Relaxed surfaces of HoZr3Ir2 (Fd-3m)

Miller indices refer to the conventional cell with roughly a = 12.7 Å. A slab's termination, or an adsorbate's site, needn't be the most stable one. Unless it was free, the lattice is the bulk crystal's, which may come from another functional.

A (111) slab (8 Ho, 16 Ir and 24 Zr atoms), relaxed in RPBE with the first 21 atoms held:
48
Lattice="9.0714 0 0 -4.5357 7.8561 0 0 0 28.7455" pbc="T T F"
Ho 2.268 3.928 11.373
Zr -0.591 2.278 11.817
Zr 5.126 2.278 11.817
Zr 2.268 7.229 11.817
Ir 2.268 1.727 13.373
Ir 0.362 5.028 13.373
Ir 4.174 5.028 13.373
Ir 6.804 1.309 13.668
Zr -2.268 4.61 13.669
Zr -3.945 7.515 13.669
Zr -0.591 7.515 13.669
Ho 0 2.619 15.077
Ho 4.536 2.619 15.077
Ho 2.268 6.547 15.077
Zr 2.268 0.627 16.485
Ir 2.268 3.928 16.485
Zr -0.591 5.578 16.485
Zr 5.126 5.578 16.485
Ir 4.898 0.209 16.781
Ir 8.71 0.209 16.781
Ir 6.804 3.51 16.781
Ho 2.268 1.427 7.73
Ho 0.102 5.178 7.73
Ho 4.434 5.178 7.73
Ir -2.268 6.547 8.946
Zr 5.09 0.32 9.23
Zr 8.517 0.32 9.23
Zr 6.804 3.287 9.23
Ir 0.379 2.838 9.375
Ir 4.156 2.838 9.375
Ir 2.268 6.109 9.375
Zr 2.268 0.624 10.902
Zr -0.594 5.58 10.902
Zr 5.13 5.58 10.902
Zr 0.611 2.971 18.335
Zr 3.925 2.971 18.335
Zr 2.268 5.841 18.335
Ho 6.804 1.309 18.595
Zr -2.268 4.531 19.364
Zr -4.013 7.554 19.364
Zr -0.522 7.554 19.364
Ir -0.449 2.359 20.593
Ir 4.985 2.359 20.593
Ir 2.268 7.066 20.593
Zr 2.268 1.978 20.939
Zr 0.579 4.903 20.939
Zr 3.957 4.903 20.939
Ir -2.268 6.547 21.042

A (111) slab (8 Ho, 16 Ir and 24 Zr atoms), relaxed in RPBE with the first 24 atoms held:
48
Lattice="9.0714 0 0 -4.5357 7.8561 0 0 0 28.7455" pbc="T T F"
Ho 2.268 1.427 6.48
Ho 0.102 5.178 6.48
Ho 4.434 5.178 6.48
Ir -2.268 6.547 7.696
Zr 5.09 0.32 7.98
Zr 8.517 0.32 7.98
Zr 6.804 3.287 7.98
Ir 0.379 2.838 8.125
Ir 4.156 2.838 8.125
Ir 2.268 6.109 8.125
Zr 2.268 0.624 9.652
Zr -0.594 5.58 9.652
Zr 5.13 5.58 9.652
Ho 2.268 3.928 10.123
Zr -0.591 2.278 10.567
Zr 5.126 2.278 10.567
Zr 2.268 7.229 10.567
Ir 2.268 1.727 12.123
Ir 0.362 5.028 12.123
Ir 4.174 5.028 12.123
Ir 6.804 1.309 12.418
Zr -2.268 4.61 12.419
Zr -3.945 7.515 12.419
Zr -0.591 7.515 12.419
Ho -0.001 2.618 13.817
Ho 4.537 2.618 13.817
Ho 2.268 6.548 13.817
Ir 2.268 3.928 15.145
Zr 2.268 0.624 15.255
Zr -0.594 5.58 15.255
Zr 5.129 5.58 15.255
Ir 4.845 0.179 15.467
Ir 8.762 0.179 15.467
Ir 6.804 3.57 15.467
Zr 0.625 2.98 17.058
Zr 3.911 2.98 17.058
Zr 2.268 5.825 17.058
Ho 6.804 1.309 17.223
Zr -2.268 4.512 18.108
Zr -4.03 7.564 18.108
Zr -0.506 7.564 18.108
Ir -0.471 2.347 19.287
Ir 5.007 2.347 19.287
Ir 2.268 7.091 19.287
Zr 2.268 1.984 19.655
Zr 0.584 4.9 19.655
Zr 3.952 4.9 19.655
Ir -2.268 6.547 19.766

A (111) slab (8 Ho, 16 Ir and 24 Zr atoms), relaxed in RPBE with the first 24 atoms held:
48
Lattice="9.0714 0 0 -4.5357 7.8561 0 0 0 28.7455" pbc="T T F"
Ir -2.268 6.547 6.453
Zr 2.268 1.978 6.556
Zr 0.579 4.903 6.556
Zr 3.957 4.903 6.556
Ir -0.449 2.359 6.902
Ir 4.985 2.359 6.902
Ir 2.268 7.066 6.902
Zr -2.268 4.531 8.131
Zr -4.013 7.554 8.131
Zr -0.522 7.554 8.131
Ho 6.804 1.309 8.9
Zr 0.611 2.971 9.161
Zr 3.925 2.971 9.161
Zr 2.268 5.841 9.161
Ir 4.898 0.209 10.715
Ir 8.71 0.209 10.715
Ir 6.804 3.51 10.715
Zr 2.268 0.627 11.011
Ir 2.268 3.928 11.01
Zr -0.591 5.578 11.011
Zr 5.126 5.578 11.011
Ho 0 2.619 12.419
Ho 4.536 2.619 12.419
Ho 2.268 6.547 12.419
Ir 6.804 1.309 13.833
Zr -2.268 4.633 13.845
Zr -3.926 7.504 13.845
Zr -0.61 7.504 13.845
Ir 2.268 1.736 14.186
Ir 0.37 5.024 14.186
Ir 4.166 5.024 14.186
Zr -0.569 2.29 15.635
Zr 5.105 2.29 15.635
Zr 2.268 7.204 15.635
Ho 2.268 3.928 16.21
Zr 2.268 0.617 16.616
Zr -0.599 5.583 16.616
Zr 5.135 5.583 16.616
Ir 0.365 2.829 18.137
Ir 4.171 2.829 18.137
Ir 2.268 6.126 18.137
Zr 5.093 0.322 18.252
Zr 8.514 0.322 18.252
Zr 6.804 3.284 18.252
Ir -2.268 6.547 18.576
Ho 2.268 1.432 19.777
Ho 0.106 5.176 19.777
Ho 4.43 5.176 19.777

A (111) slab with O added as an adsorbate (8 Ho, 16 Ir, 1 O and 24 Zr atoms), relaxed in RPBE with the first 24 atoms held:
49
Lattice="9.0714 0 0 -4.5357 7.8561 0 0 0 28.7455" pbc="T T F"
Ho 2.268 1.427 6.48
Ho 0.102 5.178 6.48
Ho 4.434 5.178 6.48
Ir -2.268 6.547 7.696
Zr 5.09 0.32 7.98
Zr 8.517 0.32 7.98
Zr 6.804 3.287 7.98
Ir 0.379 2.838 8.125
Ir 4.156 2.838 8.125
Ir 2.268 6.109 8.125
Zr 2.268 0.624 9.652
Zr -0.594 5.58 9.652
Zr 5.13 5.58 9.652
Ho 2.268 3.928 10.123
Zr -0.591 2.278 10.567
Zr 5.126 2.278 10.567
Zr 2.268 7.229 10.567
Ir 2.268 1.727 12.123
Ir 0.362 5.028 12.123
Ir 4.174 5.028 12.123
Ir 6.804 1.309 12.418
Zr -2.268 4.61 12.419
Zr -3.945 7.515 12.419
Zr -0.591 7.515 12.419
Ho 0.025 2.634 13.811
Ho 4.511 2.632 13.81
Ho 2.269 6.518 13.811
Ir 2.268 3.928 15.182
Zr 2.271 0.65 15.262
Zr -0.572 5.565 15.262
Zr 5.106 5.569 15.262
Ir 4.814 0.157 15.366
Ir 8.797 0.162 15.365
Ir 6.801 3.609 15.366
Ho 6.805 1.309 17.013
Zr 0.628 2.975 17.107
Zr 3.915 2.983 17.107
Zr 2.264 5.825 17.107
Zr -2.269 4.461 18.121
Zr -4.072 7.592 18.121
Zr -0.459 7.587 18.12
Ir 5.184 2.208 19.197
Ir -0.679 2.264 19.197
Ir 2.3 7.312 19.197
Zr 2.291 2.03 19.701
Zr 0.615 4.858 19.702
Zr 3.902 4.896 19.702
Ir -2.267 6.547 19.747
O 2.269 3.928 20.623

A (111) slab with O added as an adsorbate (8 Ho, 16 Ir, 1 O and 24 Zr atoms), relaxed in RPBE with the first 24 atoms held:
49
Lattice="9.0714 0 0 -4.5357 7.8561 0 0 0 28.7455" pbc="T T F"
Ir -2.268 6.547 6.453
Zr 2.268 1.978 6.556
Zr 0.579 4.903 6.556
Zr 3.957 4.903 6.556
Ir -0.449 2.359 6.902
Ir 4.985 2.359 6.902
Ir 2.268 7.066 6.902
Zr -2.268 4.531 8.131
Zr -4.013 7.554 8.131
Zr -0.522 7.554 8.131
Ho 6.804 1.309 8.9
Zr 0.611 2.971 9.161
Zr 3.925 2.971 9.161
Zr 2.268 5.841 9.161
Ir 4.898 0.209 10.715
Ir 8.71 0.209 10.715
Ir 6.804 3.51 10.715
Zr 2.268 0.627 11.011
Ir 2.268 3.928 11.01
Zr -0.591 5.578 11.011
Zr 5.126 5.578 11.011
Ho 0 2.619 12.419
Ho 4.536 2.619 12.419
Ho 2.268 6.547 12.419
Ir 6.804 1.31 13.811
Zr -2.267 4.625 13.844
Zr -3.931 7.509 13.844
Zr -0.602 7.508 13.844
Ir 2.269 1.7 14.124
Ir 0.339 5.043 14.124
Ir 4.2 5.044 14.125
Zr -0.598 2.274 15.652
Zr 5.137 2.274 15.653
Zr 2.27 7.24 15.653
Ho 2.27 3.929 15.99
Zr 2.271 0.648 16.637
Zr -0.571 5.57 16.637
Zr 5.111 5.57 16.638
Ir 0.465 2.887 18.019
Ir 4.079 2.891 18.021
Ir 2.275 6.015 18.021
Zr 5.173 0.368 18.345
Zr 8.442 0.368 18.345
Zr 6.808 3.199 18.345
Ir -2.261 6.55 18.568
O 6.808 1.312 19.239
Ho 2.273 1.472 19.746
Ho 0.143 5.161 19.746
Ho 4.408 5.163 19.749
